Relaxed structures: F-43m GaP(110) on C2/m Sc2Si2O7(110)

5 cells of GaP(110) on 4 of Sc2Si2O7(110), with [1-11] along [001]; the film is strained by −0.4% and −4.5% in the plane and +1.6% along its normal. The learned potential PET-MAD placed the film on the substrate, for up to three pairs of terminations. DFT then relaxed up to 6 Å on each side of the interface, with the rest of the substrate held and the rest of the film rigid, and the same atoms of each slab alone.

The interface (50 Ga, 112 O, 50 P, 32 Sc and 32 Si atoms), relaxed in r2SCAN+rVV10:
276
Lattice="-9.362 0 0 -3.2479 -10.609 0 0 0 53.76" pbc="T T F"
O -8.326 -8.015 7.311
O -3.645 -8.015 7.311
O -9.042 -2.71 7.311
O -4.361 -2.71 7.311
O -9.983 -10.321 7.546
O -5.302 -10.321 7.546
O -10.7 -5.016 7.546
O -6.019 -5.016 7.546
Sc -6.902 -6.771 7.982
Sc -2.221 -6.771 7.982
Sc -7.619 -1.467 7.982
Sc -2.938 -1.467 7.982
Si -9.226 -9.041 8.192
Si -4.545 -9.041 8.192
Si -9.942 -3.736 8.192
Si -5.261 -3.736 8.192
O -10.332 -8.051 8.959
O -5.651 -8.051 8.959
O -6.368 -2.746 8.959
O -1.687 -2.746 8.959
O -8.26 -9.597 9.393
O -3.579 -9.597 9.393
O -8.976 -4.292 9.393
O -4.295 -4.292 9.393
O -7.542 -6.468 9.847
O -2.861 -6.468 9.847
O -8.259 -1.163 9.847
O -3.578 -1.163 9.847
Si -12.396 -10.588 10.538
Si -7.715 -10.588 10.538
Si -8.432 -5.284 10.538
Si -3.751 -5.284 10.538
Sc -10.814 -7.722 10.977
Sc -6.133 -7.722 10.977
Sc -6.849 -2.418 10.977
Sc -2.168 -2.418 10.977
O -9.694 -5.953 11.319
O -5.013 -5.953 11.319
O -5.73 -0.648 11.319
O -1.049 -0.648 11.319
O -11.479 -9.631 11.488
O -6.798 -9.631 11.488
O -7.514 -4.327 11.488
O -2.833 -4.327 11.488
O -9.417 -8.479 12.469
O -4.736 -8.479 12.469
O -7.269 -6.806 12.47
O -2.588 -6.806 12.47
O -10.133 -3.174 12.469
O -5.452 -3.174 12.469
O -7.986 -1.501 12.47
O -3.305 -1.501 12.47
Sc -10.079 -10.409 12.9
Sc -5.397 -10.409 12.9
Sc -10.795 -5.105 12.9
Sc -6.114 -5.105 12.9
Si -8.488 -7.451 13.334
Si -3.807 -7.451 13.334
Si -9.204 -2.147 13.334
Si -4.523 -2.147 13.334
O -9.417 -6.332 14.074
O -4.736 -6.332 14.074
O -5.452 -1.027 14.074
O -0.771 -1.027 14.074
O -7.738 -8.304 14.474
O -3.057 -8.304 14.474
O -8.455 -3 14.474
O -3.774 -3 14.474
O -10.74 -10.277 14.874
O -6.059 -10.277 14.874
O -6.776 -4.973 14.874
O -2.095 -4.973 14.874
Si -11.669 -9.158 15.615
Si -6.988 -9.158 15.615
Si -7.705 -3.853 15.615
Si -3.024 -3.853 15.615
Sc -10.079 -6.199 16.048
Sc -5.397 -6.199 16.048
Sc -6.114 -0.895 16.048
Sc -1.433 -0.895 16.048
O -8.207 -9.803 16.479
O -3.526 -9.803 16.479
O -10.74 -8.13 16.48
O -6.059 -8.13 16.48
O -8.923 -4.499 16.479
O -4.242 -4.499 16.479
O -6.776 -2.826 16.48
O -2.095 -2.826 16.48
O -8.7 -6.979 17.557
O -4.019 -6.979 17.557
O -6.553 -5.306 17.558
O -1.872 -5.306 17.558
O -9.417 -1.674 17.557
O -4.736 -1.674 17.557
O -7.269 -0.001 17.558
O -2.588 -0.001 17.558
Sc -9.362 -8.909 17.988
Sc -4.681 -8.909 17.988
Sc -10.079 -3.605 17.988
Sc -5.397 -3.605 17.988
Si -7.771 -5.952 18.422
Si -3.09 -5.952 18.422
Si -8.488 -0.647 18.422
Si -3.807 -0.647 18.422
O -7.984 -10.136 19.162
O -3.303 -10.136 19.162
O -8.7 -4.832 19.162
O -4.019 -4.832 19.162
O -7.022 -6.804 19.562
O -2.341 -6.804 19.562
O -7.738 -1.5 19.562
O -3.057 -1.5 19.562
O -10.024 -8.777 19.962
O -5.343 -8.777 19.962
O -6.059 -3.473 19.962
O -1.378 -3.473 19.962
Si -10.953 -7.657 20.703
Si -6.272 -7.657 20.703
Si -6.988 -2.353 20.703
Si -2.307 -2.353 20.703
Sc -8.646 -10.004 21.136
Sc -3.965 -10.004 21.136
Sc -9.362 -4.699 21.136
Sc -4.681 -4.699 21.136
O -8.22 -3.014 21.536
O -7.489 -8.3 21.561
O -2.803 -8.305 21.564
O -10.011 -6.643 21.569
O -5.341 -6.649 21.584
O -3.502 -2.988 21.601
O -6.07 -1.347 21.598
O -1.355 -1.342 21.556
O -3.998 -0.186 22.422
O -3.295 -5.465 22.528
O -7.955 -5.467 22.611
O -8.684 -0.167 22.617
O -9.763 -9.15 22.701
O -5.053 -9.16 22.727
O -5.768 -3.819 22.684
O -10.478 -3.879 22.781
Sc -8.641 -7.401 23.025
Sc -9.344 -2.089 23.03
Sc -3.889 -7.385 23.082
Sc -4.615 -2.09 23.097
Si -6.342 -9.868 23.408
Si -11.002 -9.8 23.544
Si -2.385 -4.567 23.55
Si -7.028 -4.451 23.492
O -7.89 -3.228 24.14
O -7.247 -8.744 24.164
O -11.885 -8.626 24.246
O -3.288 -3.46 24.355
O -2.618 -0.444 24.41
O -1.891 -5.716 24.584
O -6.401 -5.316 24.698
O -7.099 -0.129 24.688
O -9.178 -7.198 25.032
O -9.854 -1.79 25.037
O -4.347 -6.96 25.066
O -5.118 -1.805 25.137
Si -1.618 -0.763 25.651
Si -10.213 -6.128 25.77
Si -5.516 -6.088 25.806
Si -6.23 -0.818 25.875
Sc -7.878 -8.367 26.007
Sc -8.587 -3.041 26.015
O -9.395 -4.812 26.136
O -4.239 -10.027 26.2
Sc -3.244 -8.371 26.186
Sc -3.945 -3.05 26.28
O -6.454 -7.194 26.491
O -8.645 -10.176 26.6
O -7.184 -1.815 26.708
O -2.496 -1.587 26.732
O -4.897 -4.917 26.81
O -11.035 -7.012 26.882
P -11.04 -9.864 28.508
P -4.39 -7.68 28.581
P -7.716 -5.731 28.56
P -1.49 -3.718 28.563
Ga -8.793 -10.236 28.739
P -4.651 -1.738 28.683
Ga -5.391 -5.618 28.761
Ga -2.364 -1.624 28.845
Ga -11.452 -7.62 28.876
Ga -8.647 -3.795 29.236
P -7.685 -8.872 30.438
Ga -5.321 -8.741 30.462
P -1.391 -0.329 30.543
Ga -8.433 -0.19 30.544
Ga -8.344 -6.647 30.623
P -4.505 -4.606 30.673
Ga -2.175 -4.488 30.673
Ga -5.331 -2.483 30.74
P -7.66 -2.382 30.723
P -10.662 -6.609 30.754
P -10.822 -9.882 32.549
Ga -8.473 -9.791 32.514
P -4.572 -7.812 32.532
Ga -11.595 -7.721 32.593
P -7.616 -5.638 32.602
Ga -5.293 -5.636 32.611
Ga -8.437 -3.473 32.633
P -1.396 -3.468 32.613
P -4.485 -1.364 32.597
Ga -2.154 -1.296 32.56
P -7.686 -8.809 34.532
Ga -5.352 -8.765 34.532
P -10.781 -6.688 34.532
Ga -8.447 -6.643 34.532
P -4.514 -4.566 34.532
Ga -2.181 -4.521 34.532
P -7.609 -2.444 34.532
Ga -5.276 -2.399 34.532
Ga -8.371 -0.277 34.532
P -1.342 -0.322 34.532
P -10.819 -9.87 36.485
Ga -8.486 -9.825 36.484
Ga -11.581 -7.704 36.484
P -4.552 -7.748 36.485
P -7.647 -5.627 36.485
Ga -5.314 -5.582 36.484
Ga -8.409 -3.46 36.484
P -1.381 -3.505 36.485
P -4.476 -1.383 36.485
Ga -2.142 -1.338 36.484
P -7.686 -8.809 38.437
Ga -5.352 -8.765 38.437
P -10.781 -6.688 38.437
Ga -8.447 -6.643 38.437
P -4.514 -4.566 38.437
Ga -2.181 -4.521 38.437
P -7.609 -2.444 38.437
Ga -5.276 -2.399 38.437
Ga -8.371 -0.277 38.437
P -1.342 -0.322 38.437
P -10.819 -9.87 40.39
Ga -8.486 -9.825 40.389
Ga -11.581 -7.704 40.389
P -4.552 -7.748 40.39
P -7.647 -5.627 40.39
Ga -5.314 -5.582 40.389
Ga -8.409 -3.46 40.389
P -1.381 -3.505 40.39
P -4.476 -1.383 40.39
Ga -2.142 -1.338 40.389
Ga -5.372 -8.777 42.31
Ga -8.467 -6.655 42.31
Ga -2.2 -4.533 42.31
Ga -5.296 -2.411 42.31
Ga -8.391 -0.289 42.31
P -7.705 -8.827 42.359
P -10.801 -6.705 42.359
P -4.534 -4.583 42.359
P -7.629 -2.461 42.359
P -1.362 -0.34 42.359
P -10.824 -9.877 44.26
P -4.557 -7.756 44.26
P -7.652 -5.634 44.26
P -1.386 -3.512 44.26
P -4.481 -1.39 44.26
Ga -8.487 -9.828 44.369
Ga -11.583 -7.706 44.369
Ga -5.316 -5.585 44.369
Ga -8.411 -3.463 44.369
Ga -2.144 -1.341 44.369
Ga -5.586 -9.075 45.848
Ga -8.681 -6.953 45.848
Ga -2.414 -4.831 45.848
Ga -5.51 -2.709 45.848
Ga -8.605 -0.587 45.848
P -7.793 -8.959 46.47
P -10.888 -6.837 46.47
P -4.621 -4.715 46.47
P -7.716 -2.594 46.47
P -1.45 -0.472 46.47

The strained slab of F-43m GaP(110) alone (50 Ga and 50 P atoms), relaxed in r2SCAN+rVV10:
100
Lattice="-9.362 0 0 -3.2479 -10.609 0 0 0 32" pbc="T T F"
P -10.897 -10.007 6.978
P -4.63 -7.885 6.978
P -7.724 -5.763 6.978
P -1.458 -3.641 6.978
P -4.553 -1.519 6.978
Ga -8.691 -10.124 7.609
Ga -11.786 -8.002 7.609
Ga -5.519 -5.88 7.609
Ga -8.614 -3.758 7.609
Ga -2.348 -1.636 7.609
Ga -5.325 -8.739 9.081
Ga -8.42 -6.617 9.081
Ga -2.153 -4.495 9.081
Ga -5.248 -2.373 9.081
Ga -8.344 -0.252 9.081
P -7.663 -8.795 9.191
P -10.758 -6.673 9.191
P -4.492 -4.551 9.191
P -7.587 -2.429 9.191
P -1.32 -0.307 9.191
P -10.816 -9.871 11.096
Ga -8.48 -9.816 11.144
Ga -11.575 -7.694 11.144
P -4.549 -7.749 11.096
P -7.644 -5.628 11.096
Ga -5.309 -5.572 11.144
Ga -8.404 -3.451 11.144
P -1.378 -3.506 11.096
P -4.473 -1.384 11.096
Ga -2.137 -1.329 11.144
P -7.668 -8.791 13.072
Ga -5.335 -8.746 13.072
P -10.763 -6.669 13.072
Ga -8.43 -6.624 13.072
P -4.497 -4.548 13.072
Ga -2.163 -4.503 13.072
P -7.592 -2.426 13.072
Ga -5.258 -2.381 13.072
Ga -8.354 -0.259 13.072
P -1.325 -0.304 13.072
P -10.802 -9.852 15.025
Ga -8.468 -9.807 15.024
Ga -11.563 -7.685 15.024
P -4.535 -7.73 15.025
P -7.63 -5.608 15.025
Ga -5.297 -5.564 15.024
P -1.363 -3.487 15.025
Ga -8.392 -3.442 15.024
P -4.458 -1.365 15.025
Ga -2.125 -1.32 15.024
P -7.668 -8.791 16.977
Ga -5.335 -8.746 16.977
P -10.763 -6.669 16.977
Ga -8.43 -6.624 16.977
P -4.497 -4.548 16.977
Ga -2.163 -4.503 16.977
P -7.592 -2.426 16.977
Ga -5.258 -2.381 16.977
Ga -8.354 -0.259 16.977
P -1.325 -0.304 16.977
P -10.802 -9.852 18.93
Ga -8.468 -9.807 18.929
Ga -11.563 -7.685 18.929
P -4.535 -7.73 18.93
P -7.63 -5.608 18.93
Ga -5.297 -5.564 18.929
P -1.363 -3.487 18.93
Ga -8.392 -3.442 18.929
P -4.458 -1.365 18.93
Ga -2.125 -1.32 18.929
P -7.688 -8.809 20.899
Ga -5.355 -8.758 20.85
P -10.783 -6.687 20.899
Ga -8.45 -6.636 20.85
P -4.516 -4.565 20.899
Ga -2.183 -4.515 20.85
P -7.612 -2.443 20.899
Ga -5.278 -2.393 20.85
Ga -8.374 -0.271 20.85
P -1.345 -0.321 20.899
P -10.806 -9.859 22.8
P -4.54 -7.737 22.8
P -7.635 -5.616 22.8
P -1.368 -3.494 22.8
P -4.463 -1.372 22.8
Ga -8.47 -9.81 22.909
Ga -11.565 -7.688 22.909
Ga -5.298 -5.566 22.909
Ga -8.394 -3.444 22.909
Ga -2.127 -1.323 22.909
Ga -5.569 -9.056 24.389
Ga -8.664 -6.934 24.389
Ga -2.397 -4.813 24.389
Ga -5.492 -2.691 24.389
Ga -8.588 -0.569 24.389
P -7.775 -8.941 25.01
P -10.87 -6.819 25.01
P -4.604 -4.697 25.01
P -7.699 -2.575 25.01
P -1.432 -0.454 25.01
